Relaxed crystal structures

BiAl3S3 (R3m), relaxed in r2SCAN+rVV10:
{"group": "R3m", "cell": {"a": 7.983, "c": 8.986}, "sites": [["Bi", "3a", 0, 0, 0.03], ["Al", "9b", 0.8338, 0.1662, 0.8756], ["S", "9b", 0.1778, 0.8222, 0.2835]]}
